Relaxed surfaces of Ba4Pd3 (I-43d)

Miller indices refer to the conventional cell with roughly a = 9.9 Å. A slab's termination, or an adsorbate's site, needn't be the most stable one. Unless it was free, the lattice is the bulk crystal's, which may come from another functional.

A (100) slab with Ba8 beyond the crystal's formula (48 Ba and 30 Pd atoms), relaxed in r2SCAN:
78
Lattice="9.816 0 0 0 19.632 0 0 0 29.3214" pbc="T T F"
Ba 4.484 0.532 7.656
Ba 0.432 8.884 7.783
Ba 4.566 10.905 7.795
Ba 0.299 18.579 7.767
Pd 7.412 9.902 8.9
Pd 7.287 19.62 8.917
Ba 7.905 3.004 9.044
Ba 6.818 6.954 9.173
Ba 8.029 12.891 9.196
Ba 6.744 16.559 9.248
Pd 9.795 6.223 9.616
Pd 4.992 13.444 9.712
Pd 9.764 16 9.701
Pd 2.451 0.026 10.025
Pd 2.474 9.914 10.094
Ba 1.813 3.1 10.306
Ba 3.009 6.891 10.444
Ba 1.891 12.961 10.373
Ba 3.026 16.57 10.363
Ba 9.327 19.145 11.53
Ba 5.408 0.465 11.575
Ba 9.354 9.337 11.566
Ba 5.438 10.364 11.58
Pd 8.555 2.54 12.014
Pd 5.994 7.279 12.161
Pd 8.703 12.359 12.176
Pd 6.009 17.109 12.209
Ba 9.192 5.564 12.631
Ba 5.515 14.074 12.79
Ba 9.223 15.408 12.78
Ba 5.485 4.274 12.905
Pd 2.43 4.908 13.201
Pd 2.459 14.724 13.284
Ba 1.887 11.702 14.125
Ba 1.921 1.907 14.151
Ba 3.088 7.898 14.247
Ba 3.063 17.714 14.165
Pd 0.018 18.518 14.633
Pd 4.94 1.149 14.66
Pd 0.032 8.667 14.662
Pd 4.926 10.93 14.688
Ba 7.996 1.918 15.075
Ba 6.829 7.909 15.17
Ba 7.971 11.734 15.157
Ba 6.795 17.746 15.196
Pd 7.367 14.724 16.037
Pd 7.338 4.908 16.121
Ba 0.577 5.542 16.417
Ba 4.315 14.04 16.542
Ba 0.607 15.374 16.532
Ba 4.284 4.252 16.69
Pd 1.101 12.339 17.112
Pd 3.795 17.089 17.145
Pd 1.086 2.537 17.161
Pd 3.647 7.276 17.307
Ba 0.5 9.351 17.746
Ba 0.53 19.084 17.741
Ba 4.446 0.479 17.755
Ba 4.419 10.303 17.791
Ba 7.917 2.925 18.878
Ba 6.799 16.487 18.948
Ba 6.721 6.716 19.015
Ba 7.934 12.878 18.958
Pd 7.382 19.534 19.228
Pd 7.359 9.79 19.297
Pd 4.856 13.448 19.62
Pd 0.084 16.004 19.61
Pd 4.887 3.593 19.706
Ba 1.91 2.862 20.148
Ba 1.836 12.889 20.073
Ba 3.121 16.557 20.125
Ba 2.997 6.812 20.277
Pd 2.379 9.828 20.405
Pd 2.504 19.546 20.421
Ba 5.34 0.932 21.539
Ba 9.474 18.543 21.526
Ba 5.207 10.869 21.554
Ba 9.392 9.284 21.665

A (100) slab with Ba8Pd2 beyond the crystal's formula (20 Ba and 11 Pd atoms), relaxed in r2SCAN:
31
Lattice="9.816 0 0 0 9.816 0 0 0 26.8674" pbc="T T F"
Ba 2.834 3.126 7.713
Ba 6.987 1.496 7.769
Pd 0.01 2.534 8.941
Ba 9.207 5.51 9.136
Ba 0.531 9.364 9.215
Pd 7.362 8.627 9.6
Pd 4.877 2.544 10.077
Ba 5.504 5.562 10.374
Ba 4.345 9.331 10.389
Ba 7.815 2.018 11.564
Ba 1.909 2.926 11.648
Pd 8.623 5.014 12.128
Pd 1.352 9.71 12.198
Ba 7.924 8.051 12.581
Ba 1.872 6.727 12.88
Pd 4.893 7.371 13.433
Ba 4.222 0.557 14.149
Ba 5.545 4.332 14.189
Pd 7.236 1.111 14.637
Pd 2.536 3.628 14.777
Ba 0.439 0.532 15.235
Ba 9.342 4.41 15.285
Ba 6.957 7.882 16.356
Ba 3.192 6.751 16.621
Pd 0.153 7.342 16.759
Pd 6.153 4.9 17.214
Ba 6.848 1.897 17.616
Ba 2.99 3.061 17.777
Pd 0.016 2.412 17.933
Ba 8.795 5.261 19.076
Ba 0.625 9.405 19.147

A (100) slab with Ba14Pd beyond the crystal's formula (50 Ba and 28 Pd atoms), relaxed in r2SCAN:
78
Lattice="9.816 0 0 0 19.632 0 0 0 31.7266" pbc="T T F"
Ba 0.012 14.826 7.524
Ba 4.405 14.813 7.9
Ba 0.328 9.017 8.821
Ba 4.63 10.603 8.856
Ba 1.458 18.709 9.392
Pd 7.41 9.854 10.132
Ba 7.831 2.987 10.183
Ba 7.125 16.88 10.301
Ba 6.793 6.921 10.385
Pd 0.262 15.745 10.395
Ba 7.831 12.894 10.484
Pd 4.9 13.703 10.63
Pd 9.668 5.912 10.726
Pd 2.451 9.726 11.106
Ba 1.883 12.804 11.284
Ba 2.869 6.728 11.514
Ba 1.702 2.96 11.685
Ba 3.321 16.367 11.866
Pd 2.351 19.533 12.367
Ba 9.361 9.339 12.714
Ba 5.33 10.24 12.71
Ba 5.342 0.471 12.819
Ba 9.193 19.161 13.021
Pd 8.23 2.492 13.141
Pd 5.862 7.207 13.331
Pd 6.342 17.155 13.289
Pd 8.719 12.341 13.38
Ba 9.062 5.502 13.751
Ba 9.385 15.361 13.832
Ba 5.636 14.032 14.008
Ba 5.372 4.251 14.175
Pd 2.289 4.874 14.396
Pd 2.594 14.769 14.654
Ba 1.873 11.787 15.303
Ba 1.904 1.87 15.442
Ba 3.016 7.862 15.382
Ba 3.03 17.828 15.397
Pd 4.877 10.927 15.731
Pd 0.018 8.676 15.812
Pd 4.926 1.14 15.915
Pd 9.785 18.521 15.996
Ba 7.924 1.954 16.345
Ba 6.812 7.946 16.285
Ba 7.938 11.62 16.329
Ba 6.781 17.661 16.423
Pd 7.502 14.679 17.072
Pd 7.197 4.942 17.33
Ba 0.464 5.565 17.552
Ba 0.728 15.416 17.718
Ba 4.477 14.087 17.894
Ba 4.154 4.314 17.976
Pd 3.811 17.107 18.346
Pd 0.954 2.609 18.396
Pd 1.434 12.293 18.437
Pd 3.322 7.324 18.586
Ba 4.285 10.287 18.705
Ba 0.434 9.345 18.908
Ba 4.453 0.477 19.012
Ba 0.422 19.208 19.016
Pd 7.259 9.915 19.36
Ba 8.229 13.081 19.86
Ba 6.61 6.856 20.042
Ba 7.777 3.088 20.212
Ba 6.791 16.644 20.442
Pd 7.359 0.09 20.62
Pd 4.76 3.904 21.001
Pd 9.808 15.745 21.097
Ba 2.923 16.554 21.243
Ba 1.885 2.895 21.342
Pd 5.17 13.703 21.332
Ba 2.217 12.568 21.426
Ba 2.923 6.829 21.543
Pd 2.502 19.594 21.594
Ba 6.366 10.739 22.334
Ba 5.236 0.799 22.905
Ba 9.538 18.845 22.871
Ba 9.313 14.635 23.827
Ba 4.92 14.622 24.202

A (100) slab with Ba4Pd beyond the crystal's formula (48 Ba and 34 Pd atoms), relaxed in r2SCAN:
82
Lattice="9.816 0 0 0 19.632 0 0 0 30.524" pbc="T T F"
Ba 5.079 1.411 8.048
Ba 0.328 8.91 8.385
Ba 4.502 10.857 8.38
Ba 0.73 18.643 8.581
Pd 7.693 0.237 9.451
Pd 7.34 9.96 9.519
Ba 6.541 16.966 9.592
Pd 3.638 19.062 9.639
Ba 6.648 6.914 9.732
Ba 7.851 13.05 9.821
Ba 8.169 3.276 9.907
Pd 5.082 3.76 10.264
Pd 9.664 6.363 10.289
Pd 4.809 13.38 10.343
Pd 9.649 16.079 10.29
Pd 2.443 9.706 10.666
Ba 2.08 2.759 10.943
Ba 2.96 6.578 10.875
Ba 1.754 12.752 10.987
Ba 2.975 16.349 11.089
Pd 2.334 19.495 11.938
Ba 5.459 0.556 12.077
Ba 5.343 10.354 12.129
Ba 9.241 9.262 12.155
Ba 9.137 19.072 12.274
Pd 6.046 7.313 12.75
Pd 8.619 12.317 12.749
Pd 6.09 17.102 12.717
Pd 8.727 2.541 12.847
Ba 9.148 15.369 13.341
Ba 5.55 4.267 13.369
Ba 9.258 5.574 13.383
Ba 5.466 14.05 13.41
Pd 2.488 4.863 13.787
Pd 2.397 14.696 13.965
Ba 3.033 7.893 14.643
Ba 1.837 1.878 14.73
Ba 2.972 17.782 14.721
Ba 1.771 11.704 14.789
Pd 4.81 11.003 15.191
Pd 4.929 1.17 15.267
Pd 0.021 8.646 15.257
Pd 9.718 18.445 15.333
Ba 6.679 17.744 15.735
Ba 6.745 7.938 15.794
Ba 7.88 11.666 15.803
Ba 7.941 1.923 15.881
Pd 7.305 14.752 16.559
Pd 7.396 4.953 16.737
Ba 4.35 4.242 17.141
Ba 0.558 15.398 17.114
Ba 0.642 5.549 17.155
Ba 4.24 14.079 17.183
Pd 3.819 7.275 17.677
Pd 1.138 2.503 17.774
Pd 1.182 12.346 17.807
Pd 3.711 17.131 17.775
Ba 4.229 10.376 18.25
Ba 4.333 0.554 18.369
Ba 0.551 9.26 18.447
Ba 0.435 19.094 18.395
Pd 7.242 9.953 18.585
Ba 7.883 13.099 19.435
Ba 6.662 16.696 19.537
Ba 7.868 3.238 19.649
Ba 6.988 7.057 19.581
Pd 7.351 0.11 19.858
Pd 4.756 3.453 20.235
Pd 4.741 13.369 20.234
Pd 9.717 16.068 20.181
Pd 0.174 6.056 20.26
Ba 3.261 6.54 20.617
Ba 2.943 16.398 20.703
Ba 1.741 2.902 20.792
Pd 8.546 10.386 20.885
Ba 1.633 12.482 20.932
Pd 2.432 19.488 21.005
Pd 2.785 9.579 21.073
Ba 5.638 10.805 21.943
Ba 5.236 0.906 22.139
Ba 9.41 18.591 22.144
Ba 0.171 8.405 22.476

A (100) slab with Ba22Pd2 beyond the crystal's formula (54 Ba and 26 Pd atoms), relaxed in r2SCAN:
80
Lattice="9.816 0 0 0 19.632 0 0 0 31.7266" pbc="T T F"
Ba 5.006 5.262 7.441
Ba 0.614 4.771 7.804
Ba 1.434 14.693 7.899
Ba 4.27 10.356 8.757
Ba 4.225 1.186 8.939
Ba 0.334 8.997 8.913
Ba 0.522 18.901 8.984
Ba 6.866 16.843 10.105
Pd 4.836 4.121 10.309
Ba 7.791 12.875 10.278
Ba 7.755 2.973 10.396
Pd 0.06 15.68 10.376
Ba 6.915 6.854 10.513
Pd 9.81 5.868 10.565
Pd 2.438 9.824 11.215
Ba 3.013 6.765 11.332
Pd 2.429 0.091 11.398
Ba 1.768 3.13 11.605
Ba 2.999 16.672 11.588
Ba 1.759 12.824 11.652
Ba 5.363 0.441 12.843
Ba 5.351 10.284 12.843
Ba 9.367 9.34 12.885
Ba 9.332 19.173 12.878
Pd 6.184 17.074 13.136
Pd 8.347 12.289 13.195
Pd 8.449 2.484 13.347
Pd 6.188 7.355 13.39
Ba 9.147 15.341 13.678
Ba 5.446 4.3 13.844
Ba 9.214 5.519 13.959
Ba 5.424 14.114 14.123
Pd 2.433 4.877 14.547
Pd 2.356 14.727 14.484
Ba 3.018 7.862 15.333
Ba 1.897 1.881 15.363
Ba 1.902 11.747 15.534
Ba 3.007 17.689 15.456
Pd 4.923 1.064 15.855
Pd 0.015 8.752 15.872
Pd 4.896 10.976 15.861
Pd 9.804 18.472 15.865
Ba 6.81 17.701 16.192
Ba 7.915 11.759 16.271
Ba 7.926 1.954 16.394
Ba 6.805 7.935 16.363
Pd 7.341 4.939 17.18
Pd 7.264 14.721 17.243
Ba 0.516 15.334 17.603
Ba 4.306 4.297 17.767
Ba 0.538 5.516 17.883
Ba 4.239 14.107 18.048
Pd 1.28 2.461 18.337
Pd 3.541 7.332 18.38
Pd 3.439 17.159 18.531
Pd 1.276 12.373 18.591
Ba 4.459 0.476 18.841
Ba 4.424 10.275 18.848
Ba 0.455 9.375 18.884
Ba 0.443 19.164 18.883
Ba 6.676 6.686 20.121
Ba 7.907 12.776 20.138
Ba 6.667 16.624 20.075
Pd 7.337 9.725 20.328
Ba 7.921 3.051 20.395
Pd 7.346 19.624 20.512
Ba 2.007 2.962 21.213
Pd 4.902 3.948 21.162
Ba 2.847 6.843 21.33
Pd 9.744 5.695 21.418
Pd 4.968 13.768 21.35
Ba 2.883 16.573 21.449
Ba 1.958 12.605 21.621
Ba 5.43 10.547 22.743
Ba 5.242 0.819 22.813
Ba 9.133 8.63 22.788
Ba 9.178 19.092 22.97
Ba 6.342 14.755 23.827
Ba 5.522 5.045 23.923
Ba 0.098 4.554 24.285

A (100) slab (20 Ba and 15 Pd atoms), relaxed in r2SCAN:
35
Lattice="9.816 0 0 0 9.816 0 0 0 28.07" pbc="T T F"
Ba 2.24 3.735 8.038
Ba 6.61 1.357 8.519
Pd 9.428 2.642 9.46
Ba 0.813 9.523 9.614
Pd 3.75 1.803 9.654
Ba 9.028 5.741 9.874
Pd 2.314 6.077 10.253
Pd 7.505 8.725 10.279
Ba 5.306 4.98 10.876
Ba 4.365 8.829 11.078
Pd 4.985 2.154 11.999
Ba 1.868 2.912 12.047
Ba 8.009 1.767 12.259
Pd 8.393 4.884 12.763
Pd 1.124 9.694 12.779
Ba 1.718 6.602 13.325
Ba 7.843 7.94 13.356
Pd 4.741 7.273 14.094
Ba 4.178 0.552 14.724
Ba 5.55 4.232 14.727
Pd 2.489 3.695 15.235
Pd 7.266 1.142 15.362
Ba 9.212 4.105 15.827
Ba 0.498 0.431 16.01
Pd 9.543 7.135 16.068
Ba 6.42 7.747 17.034
Ba 2.59 6.824 17.123
Pd 6.363 4.592 17.8
Pd 3.698 9.8 17.819
Ba 3.349 3.091 18.153
Pd 9.227 8.363 18.423
Ba 7.133 1.481 18.5
Pd 0.258 2.688 18.624
Ba 8.806 5.505 19.55
Ba 1.371 0.049 20.013
